Relaxed surfaces of VNi5 (P2/m)

Miller indices refer to the conventional cell with roughly a = 4.3 Å, b = 2.5 Å, c = 6.1 Å, beta = 90.0°. A slab's termination, or an adsorbate's site, needn't be the most stable one. Unless it was free, the lattice is the bulk crystal's, which may come from another functional.

A (001) slab (10 Ni and 2 V atoms), relaxed in RPBE:
12
Lattice="2.5332 0 0 0 4.3988 0 0 0 24.8714" pbc="T T F"
Ni 1.267 0.748 7.316
Ni 0 2.98 7.35
V 0 0.003 9.314
Ni 1.267 2.205 9.376
Ni 0 1.412 11.372
Ni 1.267 3.629 11.408
Ni 1.267 0.699 13.463
Ni 0 2.916 13.499
Ni 1.267 2.123 15.495
V 0 4.325 15.557
Ni 0 1.348 17.521
Ni 1.267 3.58 17.556

A (001) slab with O added as an adsorbate (20 Ni, 1 O and 4 V atoms), relaxed in RPBE with the first 16 atoms held:
25
Lattice="-5.0664 0 0 -2.5332 -4.3988 0 0 0 24.8714" pbc="T T F"
Ni -6.333 -3.651 6.066
Ni -3.8 -3.651 6.066
Ni -5.066 -1.419 6.1
Ni -2.533 -1.419 6.1
V -5.066 -4.396 8.064
V -2.533 -4.396 8.064
Ni -3.8 -2.194 8.126
Ni -1.267 -2.194 8.126
Ni -5.066 -2.987 10.122
Ni -2.533 -2.987 10.122
Ni -3.8 -0.769 10.158
Ni -1.267 -0.769 10.158
Ni -6.333 -3.7 12.213
Ni -3.8 -3.7 12.213
Ni -5.066 -1.483 12.249
Ni -2.533 -1.483 12.249
Ni -3.8 -2.282 14.245
Ni -6.333 -2.272 14.307
V -5.055 -0.08 14.259
V -2.545 -0.08 14.259
Ni -3.8 -0.797 16.246
Ni -5.085 -3.015 16.33
Ni -2.515 -3.015 16.33
Ni -1.267 -0.802 16.352
O -3.8 -3.708 17.462

A (001) slab with O added as an adsorbate (20 Ni, 1 O and 4 V atoms), relaxed in RPBE with the first 16 atoms held:
25
Lattice="-5.0664 0 0 -2.5332 -4.3988 0 0 0 24.8714" pbc="T T F"
Ni -6.333 -3.651 6.066
Ni -3.8 -3.651 6.066
Ni -5.066 -1.419 6.1
Ni -2.533 -1.419 6.1
V -5.066 -4.396 8.064
V -2.533 -4.396 8.064
Ni -3.8 -2.194 8.126
Ni -1.267 -2.194 8.126
Ni -5.066 -2.987 10.122
Ni -2.533 -2.987 10.122
Ni -3.8 -0.769 10.158
Ni -1.267 -0.769 10.158
Ni -6.333 -3.7 12.213
Ni -3.8 -3.7 12.213
Ni -5.066 -1.483 12.249
Ni -2.533 -1.483 12.249
Ni -3.8 -2.266 14.219
Ni -6.333 -2.288 14.269
V -5.059 -0.079 14.288
V -2.541 -0.079 14.288
Ni -1.267 -0.763 16.244
Ni -5.097 -2.975 16.323
Ni -2.503 -2.975 16.323
Ni -3.8 -0.723 16.381
O -3.8 -2.258 17.408

A (001) slab with CO added as an adsorbate (1 C, 20 Ni, 1 O and 4 V atoms), relaxed in RPBE with the first 16 atoms held:
26
Lattice="-5.0664 0 0 -2.5332 -4.3988 0 0 0 24.8714" pbc="T T F"
Ni -6.333 -3.651 6.066
Ni -3.8 -3.651 6.066
Ni -5.066 -1.419 6.1
Ni -2.533 -1.419 6.1
V -5.066 -4.396 8.064
V -2.533 -4.396 8.064
Ni -3.8 -2.194 8.126
Ni -1.267 -2.194 8.126
Ni -5.066 -2.987 10.122
Ni -2.533 -2.987 10.122
Ni -3.8 -0.769 10.158
Ni -1.267 -0.769 10.158
Ni -6.333 -3.7 12.213
Ni -3.8 -3.7 12.213
Ni -5.066 -1.483 12.249
Ni -2.533 -1.483 12.249
Ni -3.8 -2.278 14.236
Ni -6.333 -2.277 14.281
V -5.06 -0.079 14.275
V -2.54 -0.079 14.275
Ni -5.06 -3.021 16.33
Ni -2.539 -3.021 16.33
Ni -3.799 -0.786 16.261
Ni -1.266 -0.815 16.355
C -3.799 -3.734 17.652
O -3.799 -3.721 18.843

A (001) slab with CO added as an adsorbate (1 C, 20 Ni, 1 O and 4 V atoms), relaxed in RPBE with the first 16 atoms held:
26
Lattice="-5.0664 0 0 -2.5332 -4.3988 0 0 0 24.8714" pbc="T T F"
Ni -6.333 -3.651 6.066
Ni -3.8 -3.651 6.066
Ni -5.066 -1.419 6.1
Ni -2.533 -1.419 6.1
V -5.066 -4.396 8.064
V -2.533 -4.396 8.064
Ni -3.8 -2.194 8.126
Ni -1.267 -2.194 8.126
Ni -5.066 -2.987 10.122
Ni -2.533 -2.987 10.122
Ni -3.8 -0.769 10.158
Ni -1.267 -0.769 10.158
Ni -6.333 -3.7 12.213
Ni -3.8 -3.7 12.213
Ni -5.066 -1.483 12.249
Ni -2.533 -1.483 12.249
Ni -6.346 -2.263 14.261
Ni -3.786 -2.263 14.261
V -5.066 -0.087 14.289
V -2.533 -0.05 14.264
Ni -5.067 -3.092 16.226
Ni -2.533 -3.084 16.328
Ni -3.812 -0.877 16.363
Ni -1.254 -0.877 16.363
C -5.066 -0.071 17.665
O -5.067 -0.116 18.854

A (001) slab with CO added as an adsorbate (1 C, 20 Ni, 1 O and 4 V atoms), relaxed in RPBE with the first 16 atoms held:
26
Lattice="-5.0664 0 0 -2.5332 -4.3988 0 0 0 24.8714" pbc="T T F"
Ni -6.333 -3.651 6.066
Ni -3.8 -3.651 6.066
Ni -5.066 -1.419 6.1
Ni -2.533 -1.419 6.1
V -5.066 -4.396 8.064
V -2.533 -4.396 8.064
Ni -3.8 -2.194 8.126
Ni -1.267 -2.194 8.126
Ni -5.066 -2.987 10.122
Ni -2.533 -2.987 10.122
Ni -3.8 -0.769 10.158
Ni -1.267 -0.769 10.158
Ni -6.333 -3.7 12.213
Ni -3.8 -3.7 12.213
Ni -5.066 -1.483 12.249
Ni -2.533 -1.483 12.249
Ni -6.352 -2.273 14.267
Ni -3.78 -2.273 14.267
V -5.066 -0.088 14.28
V -2.533 -0.049 14.27
Ni -5.066 -3.005 16.243
Ni -3.808 -0.755 16.268
Ni -1.258 -0.755 16.268
Ni -2.533 -2.93 16.435
C -2.533 -2.734 18.191
O -2.533 -2.661 19.348
